Relaxed structures from a DFT study of these cases:
- (cyclopentadienyl)tris(dimethylamido)hafnium adsorbed on a full inhibitor layer of iodoethane (bound by EtI → C2H5* + I*; 2.7 per nm²) on bare Cu(111)
- the reaction HfCp(NMe2)3 → C11H22HfN3* + H* (by C-H scission; HfCp(NMe2)3 = (cyclopentadienyl)tris(dimethylamido)hafnium) at a full inhibitor layer of iodoethane (bound by EtI → C2H5* + I*; 2.7 per nm²) on bare Cu(111)
- the reaction HfCp(NMe2)3 → Hf(C5H5)(NMe2)2* + NMe2* (HfCp(NMe2)3 = (cyclopentadienyl)tris(dimethylamido)hafnium) at a full inhibitor layer of iodoethane (bound by EtI → C2H5* + I*; 2.7 per nm²) on bare Cu(111)
- the reaction [I]* + HfCp(NMe2)3 → NMe2* + [I]Hf(C5H5)(NMe2)2 (HfCp(NMe2)3 = (cyclopentadienyl)tris(dimethylamido)hafnium) at a full inhibitor layer of iodoethane (bound by EtI → C2H5* + I*; 2.7 per nm²) on bare Cu(111)
- (cyclopentadienyl)tris(dimethylamido)hafnium adsorbed on a full inhibitor layer of iodoethane (bound by EtI → C2H5* + I*; 2.7 per nm²), less one molecule per cell, on bare Cu(111)
- the reaction HfCp(NMe2)3 → C11H22HfN3* + H* (by C-H scission; HfCp(NMe2)3 = (cyclopentadienyl)tris(dimethylamido)hafnium) at a full inhibitor layer of iodoethane (bound by EtI → C2H5* + I*; 2.7 per nm²), less one molecule per cell, on bare Cu(111)

They can include metastable forms and reference structures, such as a clean host or a free molecule. Learned potentials proposed many of the starting structures, and made any amorphous part.

A slab (C17Cu108H38HfI3N3), relaxed in r2SCAN+rVV10 with the first 54 atoms held:
170
Lattice="13.0813 0 0 -6.5407 11.3288 0 0 0 27.5" pbc="T T F"
Cu 2.907 0 6
Cu 7.267 0 6
Cu 11.628 0 6
Cu 0.727 1.259 6
Cu 5.087 1.259 6
Cu 9.448 1.259 6
Cu -1.454 2.518 6
Cu 2.907 2.518 6
Cu 7.267 2.518 6
Cu 0.727 3.776 6
Cu 5.087 3.776 6
Cu 9.448 3.776 6
Cu -1.454 5.035 6
Cu 2.907 5.035 6
Cu 7.267 5.035 6
Cu -3.634 6.294 6
Cu 0.727 6.294 6
Cu 5.087 6.294 6
Cu -1.454 7.553 6
Cu 2.907 7.553 6
Cu 7.267 7.553 6
Cu -3.634 8.811 6
Cu 0.727 8.811 6
Cu 5.087 8.811 6
Cu -5.814 10.07 6
Cu -1.453 10.07 6
Cu 2.907 10.07 6
Cu 1.454 0 8.055
Cu 5.814 0 8.055
Cu 10.174 0 8.055
Cu -0.727 1.259 8.055
Cu 3.634 1.259 8.055
Cu 7.994 1.259 8.055
Cu 1.454 2.518 8.055
Cu 5.814 2.518 8.055
Cu 10.174 2.518 8.055
Cu -0.727 3.776 8.055
Cu 3.634 3.776 8.055
Cu 7.994 3.776 8.055
Cu -2.907 5.035 8.055
Cu 1.454 5.035 8.055
Cu 5.814 5.035 8.055
Cu -0.727 6.294 8.055
Cu 3.634 6.294 8.055
Cu 7.994 6.294 8.055
Cu -2.907 7.553 8.055
Cu 1.454 7.553 8.055
Cu 5.814 7.553 8.055
Cu -5.087 8.811 8.055
Cu -0.727 8.811 8.055
Cu 3.634 8.811 8.055
Cu -2.907 10.07 8.055
Cu 1.454 10.07 8.055
Cu 5.814 10.07 8.055
Cu 6.532 1.242 10.079
Cu 10.904 1.243 10.083
Cu 2.196 1.26 10.136
Cu -0.01 2.508 10.062
Cu 4.356 2.494 10.108
Cu 8.733 2.501 10.12
Cu 2.167 3.761 10.085
Cu 6.513 3.77 10.122
Cu 10.879 3.774 10.102
Cu -0.008 5.045 10.107
Cu 4.351 5.03 10.108
Cu 8.71 5.021 10.056
Cu -2.198 6.272 10.088
Cu 2.18 6.267 10.123
Cu 6.545 6.28 10.099
Cu 0.005 7.544 10.086
Cu 4.347 7.542 10.105
Cu 8.718 7.546 10.144
Cu -2.197 8.822 10.115
Cu 2.186 8.812 10.122
Cu 6.548 8.798 10.107
Cu 0.001 10.046 10.106
Cu 4.367 10.046 10.104
Cu -4.369 10.068 10.076
Cu -2.19 11.317 10.108
Cu 2.171 11.318 10.105
Cu 6.515 11.3 10.14
Cu 5.085 1.239 12.133
Cu 0.689 1.29 12.086
Cu -1.457 2.54 12.102
Cu 7.27 2.494 12.096
Cu 0.674 3.758 12.094
Cu 5.089 6.244 12.113
Cu -1.498 7.537 12.061
Cu 2.919 7.524 12.138
Cu 0.722 8.788 12.144
Cu 5.109 8.794 12.129
Cu -1.445 10.03 12.145
Cu 2.951 10.064 12.143
Cu 0.753 11.319 12.114
Cu 11.597 0.003 12.219
Cu 9.476 1.27 12.154
Cu 2.9 2.536 12.213
Cu 5.083 3.733 12.172
Cu 9.449 3.778 12.189
Cu -1.467 5.025 12.162
Cu 2.878 4.974 12.157
Cu 7.279 4.984 12.153
Cu 0.696 6.258 12.158
Cu 9.443 6.265 12.159
Cu 7.277 7.521 12.153
Cu -3.67 8.849 12.206
Cu -5.803 10.078 12.157
Cu -3.653 11.318 12.151
H 8.693 5.032 13.127
C 3.564 3.759 13.928
C -4.341 10.038 13.924
C 3.695 11.261 13.918
H 9.507 0.736 14.117
H 4.635 3.835 14.19
H 3.178 4.767 14.171
H -5.408 10.162 14.182
H 3.132 10.346 14.184
H -3.9 11.02 14.176
I 5.921 0.012 14.414
H -0.889 5.993 14.368
I 5.738 7.441 14.423
H 8.594 2.781 14.497
I 1.488 7.531 14.453
H 1.856 2.613 14.7
H 11.967 0.985 14.757
H -0.471 3.332 14.761
H -4.221 8.027 14.766
H -2.672 8.891 14.759
C 11.379 0.079 14.932
H 3.405 1.787 14.859
C 2.92 2.764 14.905
C -1.766 5.681 14.93
H -2.659 6.295 14.875
C -3.752 9.006 14.896
H 5.523 10.558 14.892
H 6.671 4.189 15.021
C 8.715 2.6 15.578
H 9.794 2.434 15.746
C -0.488 3.886 15.714
H 0.398 4.527 15.738
H 8.2 1.664 15.831
N -1.71 4.686 15.767
H 3.015 3.128 15.937
H -3.923 9.323 15.934
H 10.981 0.126 15.954
C 6.821 3.976 16.089
H 6.209 3.098 16.338
N 8.216 3.725 16.355
H -0.459 3.176 16.539
H 6.463 4.832 16.658
H 7.901 6.892 16.795
H -2.572 7.503 16.976
Hf 9.828 4.382 17.313
C 8.577 6.577 17.578
C -3.132 6.889 17.665
H 9.05 1.368 17.94
H 10.639 0.681 18.317
N 10.542 2.792 18.355
C 9.937 1.49 18.561
C 8.252 5.74 18.675
C -2.606 6.254 18.819
H 7.281 5.318 18.884
H -0.62 2.198 18.998
H -0.911 3.937 19.056
C -1.381 2.961 19.211
H -1.582 6.313 19.159
C 9.422 5.553 19.452
H 9.636 1.355 19.61
H -1.641 2.878 20.277
H 9.501 4.963 20.353

A slab (C6Cu108H15I3), relaxed in r2SCAN+rVV10 with the first 54 atoms held:
132
Lattice="13.0813 0 0 -6.5407 11.3288 0 0 0 22.5" pbc="T T F"
Cu 2.907 0 6
Cu 7.267 0 6
Cu 11.628 0 6
Cu 0.727 1.259 6
Cu 5.087 1.259 6
Cu 9.448 1.259 6
Cu -1.454 2.518 6
Cu 2.907 2.518 6
Cu 7.267 2.518 6
Cu 0.727 3.776 6
Cu 5.087 3.776 6
Cu 9.448 3.776 6
Cu -1.454 5.035 6
Cu 2.907 5.035 6
Cu 7.267 5.035 6
Cu -3.634 6.294 6
Cu 0.727 6.294 6
Cu 5.087 6.294 6
Cu -1.454 7.553 6
Cu 2.907 7.553 6
Cu 7.267 7.553 6
Cu -3.634 8.811 6
Cu 0.727 8.811 6
Cu 5.087 8.811 6
Cu -5.814 10.07 6
Cu -1.453 10.07 6
Cu 2.907 10.07 6
Cu 1.454 0 8.056
Cu 5.814 0 8.056
Cu 10.174 0 8.056
Cu -0.727 1.259 8.056
Cu 3.634 1.259 8.056
Cu 7.994 1.259 8.056
Cu 1.454 2.518 8.056
Cu 5.814 2.518 8.056
Cu 10.174 2.518 8.056
Cu -0.727 3.776 8.056
Cu 3.634 3.776 8.056
Cu 7.994 3.776 8.056
Cu -2.907 5.035 8.056
Cu 1.454 5.035 8.056
Cu 5.814 5.035 8.056
Cu -0.727 6.294 8.056
Cu 3.634 6.294 8.056
Cu 7.994 6.294 8.056
Cu -2.907 7.553 8.056
Cu 1.454 7.553 8.056
Cu 5.814 7.553 8.056
Cu -5.087 8.811 8.056
Cu -0.727 8.811 8.056
Cu 3.634 8.811 8.056
Cu -2.907 10.07 8.056
Cu 1.454 10.07 8.056
Cu 5.814 10.07 8.056
Cu 6.534 1.248 10.081
Cu 10.902 1.242 10.085
Cu 2.198 1.259 10.138
Cu -0.009 2.503 10.063
Cu 4.356 2.494 10.111
Cu 8.728 2.486 10.111
Cu 2.167 3.762 10.085
Cu 6.506 3.764 10.115
Cu 10.888 3.767 10.08
Cu -0.004 5.044 10.105
Cu 4.35 5.031 10.108
Cu 8.71 5.023 10.078
Cu -2.183 6.283 10.079
Cu 2.177 6.269 10.127
Cu 6.537 6.285 10.085
Cu 0.004 7.547 10.092
Cu 4.342 7.542 10.109
Cu 8.712 7.556 10.129
Cu -2.189 8.818 10.128
Cu 2.188 8.816 10.127
Cu 6.546 8.798 10.111
Cu 0.003 10.049 10.105
Cu 4.367 10.045 10.109
Cu -4.367 10.066 10.081
Cu -2.189 11.317 10.108
Cu 2.173 11.319 10.109
Cu 6.516 11.297 10.141
Cu 7.297 0.003 12.106
Cu 5.084 1.249 12.13
Cu 0.691 1.285 12.084
Cu -1.457 2.54 12.096
Cu 7.283 2.519 12.11
Cu 0.673 3.753 12.091
Cu 9.448 3.775 12.125
Cu -1.488 5.018 12.129
Cu 7.282 4.993 12.109
Cu 5.083 6.244 12.11
Cu 9.45 6.268 12.106
Cu -1.491 7.527 12.098
Cu 0.723 8.802 12.141
Cu 5.106 8.796 12.133
Cu 11.596 0.011 12.224
Cu 9.476 1.278 12.171
Cu 2.899 2.535 12.216
Cu 5.081 3.735 12.176
Cu 2.877 4.975 12.159
Cu 0.674 6.236 12.164
Cu 2.909 7.528 12.152
Cu 7.29 7.496 12.155
Cu -3.666 8.846 12.201
Cu -1.443 10.036 12.151
Cu -5.803 10.069 12.167
Cu 2.95 10.074 12.158
Cu -3.654 11.314 12.159
C 10.197 0.001 13.92
C 3.573 3.763 13.918
C -4.319 10.017 13.916
H 9.495 0.826 14.148
H 4.644 3.821 14.193
H 3.201 4.778 14.155
H -5.385 10.127 14.188
H 3.077 10.428 14.194
H -3.885 11 14.178
I 5.955 0.073 14.378
I 5.738 7.433 14.382
I 1.37 7.489 14.389
H 11.963 1.024 14.726
H 1.821 2.685 14.686
H -4.155 7.982 14.72
H -2.623 8.859 14.696
H 3.336 1.787 14.832
H 5.509 10.589 14.821
C 11.377 0.117 14.897
C 2.892 2.783 14.885
C -3.699 8.965 14.851
H 11.006 0.148 15.928
H 3.007 3.136 15.916
H -3.85 9.261 15.896
